Relaxed crystal structures

Ag2GeO3 (Pbcm), relaxed in r2SCAN:
{"group": "Pbcm", "cell": {"a": 5.566, "b": 10.98, "c": 5.783}, "sites": [["Ag", "8e", 0.2046, 0.0855, 0.0022], ["Ge", "4d", 0.2778, 0.8156, 0.25], ["O", "4c", 0.5861, 0.25, 0], ["O", "4d", 0.0322, 0.2944, 0.25], ["O", "4d", 0.3798, 0.966, 0.25]]}

Ag2GeO3 (I4/m), relaxed in r2SCAN:
{"group": "I4/m", "cell": {"a": 17.045, "c": 5.778}, "sites": [["Ag", "16i", 0.0609, 0.1157, 0.2513], ["Ag", "16i", 0.1409, 0.2645, 0.2469], ["Ge", "8h", 0.2334, 0.1128, 0], ["Ge", "8h", 0.2587, 0.0354, 0.5], ["O", "8h", 0.1428, 0.0646, 0], ["O", "8h", 0.1556, 0.0278, 0.5], ["O", "8h", 0.224, 0.2155, 0], ["O", "8h", 0.3026, 0.9433, 0.5], ["O", "16i", 0.2884, 0.0899, 0.2522]]}

Ge5O8 (P21/c), relaxed in r2SCAN:
{"group": "P2_1/c", "cell": {"a": 12.634, "b": 4.464, "c": 5.294, "beta": 96.89}, "sites": [["Ge", "2a", 0, 0, 0], ["Ge", "4e", 0.1904, 0.0033, 0.3535], ["Ge", "4e", 0.3829, -0.0052, 0.725], ["O", "4e", 0.0575, 0.3074, 0.8018], ["O", "4e", 0.1334, 0.6924, 0.5511], ["O", "4e", 0.2488, 0.3026, 0.1519], ["O", "4e", 0.3261, 0.6807, 0.9052]]}

Ge10O17 (P1), relaxed in r2SCAN:
{"group": "P1", "cell": {"a": 12.791, "b": 4.471, "c": 5.291, "alpha": 89.86, "beta": 96.29, "gamma": 90.02}, "sites": [["Ge", "1a", 0, 0, 0], ["Ge", "1a", 0.001, 0.5033, 0.499], ["Ge", "1a", 0.1892, 0.0039, 0.3429], ["Ge", "1a", 0.8122, 0.5053, 0.1492], ["Ge", "1a", 0.813, 0.9959, 0.6517], ["Ge", "1a", 0.1879, 0.4978, 0.853], ["Ge", "1a", 0.3656, 0.9763, 0.7094], ["Ge", "1a", 0.6205, 0.4939, 0.7771], ["Ge", "1a", 0.6238, 0.0039, 0.2845], ["Ge", "1a", 0.3885, 0.4903, 0.2109], ["O", "1a", 0.0597, 0.3078, 0.7988], ["O", "1a", 0.9475, 0.8113, 0.6969], ["O", "1a", 0.9469, 0.6926, 0.1974], ["O", "1a", 0.0606, 0.1949, 0.2972], ["O", "1a", 0.1362, 0.6918, 0.546], ["O", "1a", 0.8715, 0.1946, 0.9506], ["O", "1a", 0.872, 0.3083, 0.4496], ["O", "1a", 0.1348, 0.8084, 0.0455], ["O", "1a", 0.251, 0.2994, 0.1424], ["O", "1a", 0.7584, 0.8051, 0.352], ["O", "1a", 0.7597, 0.6974, 0.853], ["O", "1a", 0.2471, 0.2001, 0.6432], ["O", "1a", 0.324, 0.6796, 0.9001], ["O", "1a", 0.6822, 0.1841, 0.5999], ["O", "1a", 0.6793, 0.3206, 0.0995], ["O", "1a", 0.3275, 0.824, 0.3954], ["O", "1a", 0.4723, 0.1612, 0.8272]]}

Ge9O17 (P21), relaxed in r2SCAN:
{"group": "P2_1", "cell": {"a": 21.722, "b": 4.428, "c": 5.304, "beta": 91.13}, "sites": [["Ge", "2a", 0, 0.0059, 0.75], ["Ge", "2a", 0.1104, 0.0063, 0.0553], ["Ge", "2a", 0.1104, 0.5055, 0.5553], ["Ge", "2a", 0.2209, 0.0041, 0.3603], ["Ge", "2a", 0.2207, 0.5076, 0.8607], ["Ge", "2a", 0.3307, 0.0147, 0.6681], ["Ge", "2a", 0.3312, 0.5, 0.1653], ["Ge", "2a", 0.4428, -0.0517, -0.0234], ["Ge", "2a", 0.4434, 0.4909, 0.4899], ["O", "2a", 0.0338, 0.3118, 0.5367], ["O", "2a", 0.0338, 0.1999, 0.0368], ["O", "2a", 0.0766, 0.6998, 0.2686], ["O", "2a", 0.0766, 0.812, 0.7687], ["O", "2a", 0.1441, 0.3122, 0.842], ["O", "2a", 0.1443, 0.1998, 0.3417], ["O", "2a", 0.1868, 0.7008, 0.5744], ["O", "2a", 0.187, 0.8113, 0.0738], ["O", "2a", 0.2545, 0.3097, 0.1451], ["O", "2a", 0.2542, 0.2027, 0.6468], ["O", "2a", 0.298, 0.702, 0.8808], ["O", "2a", 0.2973, 0.8098, 0.3819], ["O", "2a", 0.3646, 0.3068, 0.446], ["O", "2a", 0.3673, 0.2067, -0.0528], ["O", "2a", 0.4079, 0.7091, 0.202], ["O", "2a", 0.4082, 0.8241, 0.6815], ["O", "2a", 0.4846, 0.2525, 1.0975]]}

AgGe10O16 (C2), relaxed in r2SCAN:
{"group": "C2", "cell": {"a": 27.23, "b": 4.426, "c": 5.318, "beta": 100.09}, "sites": [["Ag", "2a", 0, 0.0714, 0], ["Ge", "4c", 0.7499, -0.0012, 0.7497], ["Ge", "4c", 0.8392, 0.003, 0.1261], ["Ge", "4c", 0.8392, 0.4941, 0.6282], ["Ge", "4c", 0.9294, 0.9972, 0.5197], ["Ge", "4c", 0.931, 0.5203, 0.0156], ["O", "4c", 0.7774, 0.3016, 0.5572], ["O", "4c", 0.7773, 0.1953, 0.0566], ["O", "4c", 0.812, 0.6945, 0.3201], ["O", "4c", 0.8122, 0.8031, 0.8192], ["O", "4c", 0.8678, 0.2992, 0.9316], ["O", "4c", 0.8669, 0.1982, 0.4313], ["O", "4c", 0.9024, 0.6816, 0.6924], ["O", "4c", 0.9014, 0.8074, 0.1992]]}

AgGe20O36 (P-1), relaxed in r2SCAN:
{"group": "P-1", "cell": {"a": 25.567, "b": 4.42, "c": 5.29, "alpha": 89.87, "beta": 95.37, "gamma": 89.62}, "sites": [["Ag", "1d", 0.5, 0, 0], ["Ge", "2i", 0.0472, 0.9981, 0.1697], ["Ge", "2i", 0.0472, 0.4983, 0.6698], ["Ge", "2i", 0.1414, 0.995, 0.5093], ["Ge", "2i", 0.1415, 0.4945, 0.0093], ["Ge", "2i", 0.2358, 0.9899, 0.8484], ["Ge", "2i", 0.2359, 0.4924, 0.349], ["Ge", "2i", 0.3299, 0.9915, 0.1885], ["Ge", "2i", 0.3301, 0.4832, 0.6902], ["Ge", "2i", 0.425, 0.9826, 0.5426], ["Ge", "2i", 0.427, 0.5035, 0.0404], ["O", "2i", 0.0183, 0.6935, 0.3724], ["O", "2i", 0.0183, 0.8051, 0.8724], ["O", "2i", 0.0761, 0.3029, 0.9672], ["O", "2i", 0.0761, 0.1915, 0.467], ["O", "2i", 0.1126, 0.69, 0.712], ["O", "2i", 0.1127, 0.8016, 0.212], ["O", "2i", 0.1705, 0.2993, 0.3064], ["O", "2i", 0.1704, 0.1878, 0.8064], ["O", "2i", 0.207, 0.687, 0.0514], ["O", "2i", 0.2069, 0.7973, 0.5517], ["O", "2i", 0.2647, 0.2937, 0.6458], ["O", "2i", 0.2648, 0.1863, 0.1443], ["O", "2i", 0.3011, 0.6844, 0.3929], ["O", "2i", 0.3017, 0.7931, 0.8917], ["O", "2i", 0.3606, 0.2864, 0.9825], ["O", "2i", 0.359, 0.1856, 0.4827], ["O", "2i", 0.3968, 0.6668, 0.727], ["O", "2i", 0.3952, 0.7939, 0.235]]}

Ge11O16 (P1), relaxed in r2SCAN:
{"group": "P1", "cell": {"a": 13.521, "b": 4.426, "c": 5.326, "alpha": 89.4, "beta": 92.65, "gamma": 85.76}, "sites": [["Ge", "1a", 0, 0, 0], ["Ge", "1a", 0.0026, 0.5007, 0.5001], ["Ge", "1a", 0.178, -0.0281, 0.308], ["Ge", "1a", 0.823, 0.5425, 0.1816], ["Ge", "1a", 0.8239, 1.0359, 0.6826], ["Ge", "1a", 0.1788, 0.45, 0.8333], ["Ge", "1a", 0.3492, 0.9354, 0.6487], ["Ge", "1a", 0.6417, 0.5672, 0.8471], ["Ge", "1a", 0.645, 0.0894, 0.3556], ["Ge", "1a", 0.3927, 0.5661, 0.129], ["Ge", "1a", 0.4895, 0.0427, 1.0064], ["O", "1a", 0.0536, 0.2888, 0.7892], ["O", "1a", 0.9452, 0.8141, 0.7132], ["O", "1a", 0.9447, 0.7107, 0.213], ["O", "1a", 0.0527, 0.1834, 0.2889], ["O", "1a", 0.1252, 0.6705, 0.5339], ["O", "1a", 0.875, 0.2228, 0.973], ["O", "1a", 0.8763, 0.3335, 0.4727], ["O", "1a", 0.1218, 0.7673, 0.0333], ["O", "1a", 0.2333, 0.2308, 0.0968], ["O", "1a", 0.7661, 0.8532, 0.3966], ["O", "1a", 0.7657, 0.7531, 0.8973], ["O", "1a", 0.2309, 0.1561, 0.5987], ["O", "1a", 0.3051, 0.6277, 0.8459], ["O", "1a", 0.6986, 0.2547, 0.6541], ["O", "1a", 0.6949, 0.3899, 0.1586], ["O", "1a", 0.306, 0.742, 0.3569]]}

Ge9O16 (P1), relaxed in r2SCAN:
{"group": "P1", "cell": {"a": 32.94, "b": 4.413, "c": 5.28, "alpha": 89.87, "beta": 87.43, "gamma": 88.76}, "sites": [["Ge", "1a", 0, 0, 0], ["Ge", "1a", 0, 0.4996, 0.5], ["Ge", "1a", 0.073, 0.9886, 0.2765], ["Ge", "1a", 0.073, 0.4882, 0.7766], ["Ge", "1a", 0.146, 0.977, 0.5532], ["Ge", "1a", 0.1461, 0.4769, 0.0531], ["Ge", "1a", 0.2191, 0.9662, 0.8287], ["Ge", "1a", 0.2191, 0.4643, 0.3307], ["Ge", "1a", 0.2917, 0.952, 0.106], ["Ge", "1a", 0.2929, 0.4564, 0.6058], ["Ge", "1a", 0.365, 0.9519, 0.3741], ["Ge", "1a", 0.365, 0.4306, 0.8996], ["Ge", "1a", 0.435, 0.9446, 0.6805], ["Ge", "1a", 0.453, 0.5701, 0.142], ["Ge", "1a", 0.4937, 0.0567, -0.0045], ["Ge", "1a", 0.56, 0.557, 0.8224], ["Ge", "1a", 0.5617, 0.0753, 0.327], ["Ge", "1a", 0.6348, 0.5611, 0.114], ["Ge", "1a", 0.6351, 0.053, 0.617], ["Ge", "1a", 0.7079, 0.0468, 0.8941], ["Ge", "1a", 0.7078, 0.5444, 0.3934], ["Ge", "1a", 0.7809, 0.034, 0.1703], ["Ge", "1a", 0.7809, 0.5342, 0.6702], ["Ge", "1a", 0.8539, 0.0229, 0.4469], ["Ge", "1a", 0.8539, 0.5224, 0.9468], ["Ge", "1a", 0.927, 0.0114, 0.7234], ["Ge", "1a", 0.927, 0.5111, 0.2234], ["O", "1a", 0.0222, 0.3023, 0.7787], ["O", "1a", 0.0222, 0.1904, 0.2786], ["O", "1a", 0.0505, 0.6864, 0.4989], ["O", "1a", 0.0505, 0.7974, 0.9989], ["O", "1a", 0.0952, 0.2909, 0.0552], ["O", "1a", 0.0952, 0.179, 0.5552], ["O", "1a", 0.1235, 0.675, 0.7754], ["O", "1a", 0.1235, 0.7859, 0.2755], ["O", "1a", 0.1682, 0.2793, 0.332], ["O", "1a", 0.1682, 0.1676, 0.8315], ["O", "1a", 0.1966, 0.6633, 0.0522], ["O", "1a", 0.1965, 0.7744, 0.552], ["O", "1a", 0.2415, 0.2681, 0.6083], ["O", "1a", 0.2411, 0.1554, 0.1081], ["O", "1a", 0.2696, 0.6523, 0.329], ["O", "1a", 0.2696, 0.761, 0.8287], ["O", "1a", 0.3142, 0.2507, 0.8829], ["O", "1a", 0.3139, 0.1445, 0.3833], ["O", "1a", 0.3438, 0.6426, 0.6094], ["O", "1a", 0.3422, 0.7405, 0.1097], ["O", "1a", 0.3881, 0.2211, 0.1511], ["O", "1a", 0.387, 0.1453, 0.6529], ["O", "1a", 0.4171, 0.6271, 0.8818], ["O", "1a", 0.4188, 0.7439, 0.3931], ["O", "1a", 0.5839, 0.2525, 0.6155], ["O", "1a", 0.5826, 0.3852, 0.1198], ["O", "1a", 0.612, 0.8619, 0.3411], ["O", "1a", 0.6118, 0.7612, 0.8422], ["O", "1a", 0.6567, 0.2493, 0.895], ["O", "1a", 0.6568, 0.3587, 0.394], ["O", "1a", 0.6854, 0.8537, 0.6166], ["O", "1a", 0.6853, 0.7456, 0.1164], ["O", "1a", 0.73, 0.3478, 0.6723], ["O", "1a", 0.73, 0.2368, 0.1721], ["O", "1a", 0.7583, 0.7321, 0.3926], ["O", "1a", 0.7583, 0.8433, 0.8927], ["O", "1a", 0.8031, 0.3366, 0.9489], ["O", "1a", 0.803, 0.2247, 0.4489], ["O", "1a", 0.8313, 0.7208, 0.6691], ["O", "1a", 0.8314, 0.8316, 0.1692], ["O", "1a", 0.8761, 0.3251, 0.2255], ["O", "1a", 0.8761, 0.2133, 0.7254], ["O", "1a", 0.9044, 0.7093, 0.9457], ["O", "1a", 0.9044, 0.8203, 0.4458], ["O", "1a", 0.9491, 0.3137, 0.5021], ["O", "1a", 0.9491, 0.2018, 0.002], ["O", "1a", 0.9774, 0.6979, 0.2223], ["O", "1a", 0.9774, 0.8088, 0.7223]]}

Ag2Ge5O8 (P21/c), relaxed in r2SCAN:
{"group": "P2_1/c", "cell": {"a": 15.961, "b": 4.412, "c": 5.373, "beta": 101.78}, "sites": [["Ag", "4e", 0.4628, 0.2549, 0.8562], ["Ge", "2a", 0, 0, 0], ["Ge", "4e", 0.1529, 0.0034, 0.3887], ["Ge", "4e", 0.3075, 0.9943, 0.795], ["O", "4e", 0.0469, 0.3023, 0.8091], ["O", "4e", 0.1064, 0.6974, 0.5789], ["O", "4e", 0.2005, 0.2976, 0.1944], ["O", "4e", 0.2615, 0.6858, 0.9694]]}

Ag2Ge13O24 (P21/c), relaxed in r2SCAN:
{"group": "P2_1/c", "cell": {"a": 34.817, "b": 4.412, "c": 5.305, "beta": 93.56}, "sites": [["Ag", "4e", 0.4825, 0.2564, 0.1152], ["Ge", "2a", 0, 0, 0], ["Ge", "4e", 0.0691, 0, 0.3246], ["Ge", "4e", 0.1382, -0.0001, 0.6493], ["Ge", "4e", 0.2073, 0, -0.026], ["Ge", "4e", 0.2764, -0.0009, 0.2986], ["Ge", "4e", 0.3454, 0.0031, 0.6249], ["Ge", "4e", 0.4151, 0.9955, -0.0332], ["O", "4e", 0.0212, 0.305, 0.7922], ["O", "4e", 0.0479, 0.695, 0.5324], ["O", "4e", 0.0904, 0.3049, 0.1167], ["O", "4e", 0.1171, 0.6949, 0.8569], ["O", "4e", 0.1595, 0.3049, 0.4413], ["O", "4e", 0.1862, 0.6948, 0.1815], ["O", "4e", 0.2287, 0.305, 0.7659], ["O", "4e", 0.2554, 0.695, 0.5061], ["O", "4e", 0.2977, 0.3039, 0.0901], ["O", "4e", 0.3247, 0.6959, 0.8319], ["O", "4e", 0.367, 0.2992, 0.4128], ["O", "4e", 0.3947, 0.6838, 0.1588]]}

Ag2Ge13O24 (P21/c), relaxed in PBEsol:
{"group": "P2_1/c", "cell": {"a": 34.743, "b": 4.429, "c": 5.323, "beta": 92.57}, "sites": [["Ag", "4e", 0.4838, 0.257, 0.8724], ["Ge", "2a", 0, 0, 0], ["Ge", "4e", 0.0695, -0.0001, 0.3175], ["Ge", "4e", 0.139, -0.0002, 0.6351], ["Ge", "4e", 0.2085, 0, 0.9526], ["Ge", "4e", 0.2781, -0.001, 0.2701], ["Ge", "4e", 0.3475, 0.0029, 0.5892], ["Ge", "4e", 0.4176, 0.9955, 0.9252], ["O", "4e", 0.0214, 0.3052, 0.7898], ["O", "4e", 0.0482, 0.6947, 0.5275], ["O", "4e", 0.0909, 0.3052, 0.1072], ["O", "4e", 0.1178, 0.6946, 0.8449], ["O", "4e", 0.1605, 0.305, 0.4246], ["O", "4e", 0.1874, 0.6944, 0.1623], ["O", "4e", 0.2301, 0.3051, 0.7419], ["O", "4e", 0.257, 0.6948, 0.4798], ["O", "4e", 0.2996, 0.3035, 0.0586], ["O", "4e", 0.3268, 0.696, 0.7987], ["O", "4e", 0.3695, 0.2978, 0.3735], ["O", "4e", 0.3972, 0.6838, 0.1188]]}

Ag2Ge13O24 (P2/m), relaxed in r2SCAN:
{"group": "P2/m", "cell": {"a": 62.924, "b": 2.872, "c": 4.406, "beta": 90.86}, "sites": [["Ag", "2n", 0.4564, 0.5, 0.9278], ["Ag", "2m", 0.4768, 0, 0.4504], ["Ge", "1e", 0.5, 0.5, 1], ["Ge", "1a", 0, 0, 0], ["Ge", "2n", 0.0351, 0.5, 0.5076], ["Ge", "2m", 0.0701, 0, 0.015], ["Ge", "2n", 0.1052, 0.5, 0.5227], ["Ge", "2m", 0.1403, 0, 0.03], ["Ge", "2n", 0.1753, 0.5, 0.5379], ["Ge", "2m", 0.2104, 0, 0.045], ["Ge", "2n", 0.2455, 0.5, 0.553], ["Ge", "2m", 0.2805, 0, 0.0599], ["Ge", "2n", 0.3156, 0.5, 0.5682], ["Ge", "2m", 0.3507, 0, 0.0745], ["Ge", "2n", 0.3858, 0.5, 0.5841], ["Ge", "2m", 0.4214, 0, 1.0864], ["O", "2n", 0.0136, 0.5, 0.8085], ["O", "2m", 0.0215, 0, 0.3102], ["O", "2m", 0.0487, 0, 0.7048], ["O", "2n", 0.0566, 0.5, 0.2067], ["O", "2n", 0.0838, 0.5, 0.8237], ["O", "2m", 0.0917, 0, 0.3252], ["O", "2m", 0.1188, 0, 0.7198], ["O", "2n", 0.1267, 0.5, 0.2218], ["O", "2n", 0.1539, 0.5, 0.8389], ["O", "2m", 0.1618, 0, 0.3402], ["O", "2m", 0.189, 0, 0.7348], ["O", "2n", 0.1969, 0.5, 0.2371], ["O", "2n", 0.2241, 0.5, 0.854], ["O", "2m", 0.232, 0, 0.355], ["O", "2m", 0.2592, 0, 0.75], ["O", "2n", 0.2671, 0.5, 0.2525], ["O", "2n", 0.2942, 0.5, 0.8687], ["O", "2m", 0.3023, 0, 0.3694], ["O", "2m", 0.3293, 0, 0.7657], ["O", "2n", 0.3374, 0.5, 0.2688], ["O", "2n", 0.3643, 0.5, 0.8816], ["O", "2m", 0.3728, 0, 0.3807], ["O", "2m", 0.3993, 0, 0.7895], ["O", "2n", 0.409, 0.5, 0.3055]]}

Ag2Ge13O24 (Pm), relaxed in r2SCAN:
{"group": "Pm", "cell": {"a": 63.853, "b": 2.871, "c": 4.403, "beta": 92.65}, "sites": [["Ag", "1b", 0.4525, 0.5, 1.1533], ["Ag", "1a", 0.4733, 0, 0.6721], ["Ag", "1b", 0.4953, 0.5, 1.1867], ["Ag", "1a", 0.5199, 0, 0.6996], ["Ge", "1b", 0.5365, 0.5, 0.2083], ["Ge", "1a", 0.0008, 0, -0.0286], ["Ge", "1b", 0.0354, 0.5, 0.4949], ["Ge", "1a", 0.07, 0, 0.0178], ["Ge", "1b", 0.1046, 0.5, 0.5413], ["Ge", "1a", 0.1393, 0, 0.0641], ["Ge", "1b", 0.1739, 0.5, 0.5878], ["Ge", "1a", 0.2085, 0, 0.1105], ["Ge", "1b", 0.2431, 0.5, 0.6344], ["Ge", "1a", 0.2777, 0, 0.1568], ["Ge", "1b", 0.3124, 0.5, 0.6812], ["Ge", "1a", 0.347, 0, 0.203], ["Ge", "1b", 0.3817, 0.5, 0.7286], ["Ge", "1a", 0.4168, 0, 0.2467], ["Ge", "1b", 0.9662, 0.5, 0.4485], ["Ge", "1a", 0.9316, 0, 0.925], ["Ge", "1b", 0.897, 0.5, 0.4021], ["Ge", "1a", 0.8624, 0, 0.8786], ["Ge", "1b", 0.8278, 0.5, 0.3556], ["Ge", "1a", 0.7932, 0, 0.8322], ["Ge", "1b", 0.7586, 0.5, 0.3092], ["Ge", "1a", 0.724, 0, 0.7859], ["Ge", "1b", 0.6894, 0.5, 0.2626], ["Ge", "1a", 0.6547, 0, 0.7397], ["Ge", "1b", 0.6201, 0.5, 0.2144], ["Ge", "1a", 0.5846, 0, 0.6908], ["O", "1b", 0.0143, 0.5, 0.7861], ["O", "1a", 0.0221, 0, 0.291], ["O", "1a", 0.0489, 0, 0.6982], ["O", "1b", 0.0567, 0.5, 0.2039], ["O", "1b", 0.0835, 0.5, 0.8325], ["O", "1a", 0.0914, 0, 0.3373], ["O", "1a", 0.1181, 0, 0.7446], ["O", "1b", 0.126, 0.5, 0.2504], ["O", "1b", 0.1527, 0.5, 0.8789], ["O", "1a", 0.1606, 0, 0.3835], ["O", "1a", 0.1874, 0, 0.7911], ["O", "1b", 0.1952, 0.5, 0.2972], ["O", "1b", 0.222, 0.5, 0.9253], ["O", "1a", 0.2299, 0, 0.4297], ["O", "1a", 0.2567, 0, 0.8378], ["O", "1b", 0.2646, 0.5, 0.3443], ["O", "1b", 0.2913, 0.5, 0.9716], ["O", "1a", 0.2993, 0, 0.4755], ["O", "1a", 0.3259, 0, 0.8849], ["O", "1b", 0.334, 0.5, 0.3922], ["O", "1b", 0.3606, 0.5, 1.0164], ["O", "1a", 0.3689, 0, 0.519], ["O", "1a", 0.3951, 0, 0.9405], ["O", "1b", 0.4046, 0.5, 0.4617], ["O", "1b", 0.9875, 0.5, 0.1574], ["O", "1a", 0.9797, 0, 0.6518], ["O", "1a", 0.9529, 0, 0.2446], ["O", "1b", 0.9451, 0.5, 0.7397], ["O", "1b", 0.9183, 0.5, 0.111], ["O", "1a", 0.9105, 0, 0.6054], ["O", "1a", 0.8837, 0, 0.1982], ["O", "1b", 0.8759, 0.5, 0.6933], ["O", "1b", 0.8491, 0.5, 0.0646], ["O", "1a", 0.8413, 0, 0.559], ["O", "1a", 0.8145, 0, 0.1518], ["O", "1b", 0.8066, 0.5, 0.6468], ["O", "1b", 0.7799, 0.5, 0.0183], ["O", "1a", 0.772, 0, 0.5127], ["O", "1a", 0.7453, 0, 0.1052], ["O", "1b", 0.7374, 0.5, 0.6001], ["O", "1b", 0.7107, 0.5, -0.0276], ["O", "1a", 0.7028, 0, 0.467], ["O", "1a", 0.6761, 0, 0.0577], ["O", "1b", 0.668, 0.5, 0.552], ["O", "1b", 0.6416, 0.5, -0.0708], ["O", "1a", 0.6331, 0, 0.4253], ["O", "1a", 0.6072, 0, 0.0025], ["O", "1b", 0.5973, 0.5, 0.4823]]}
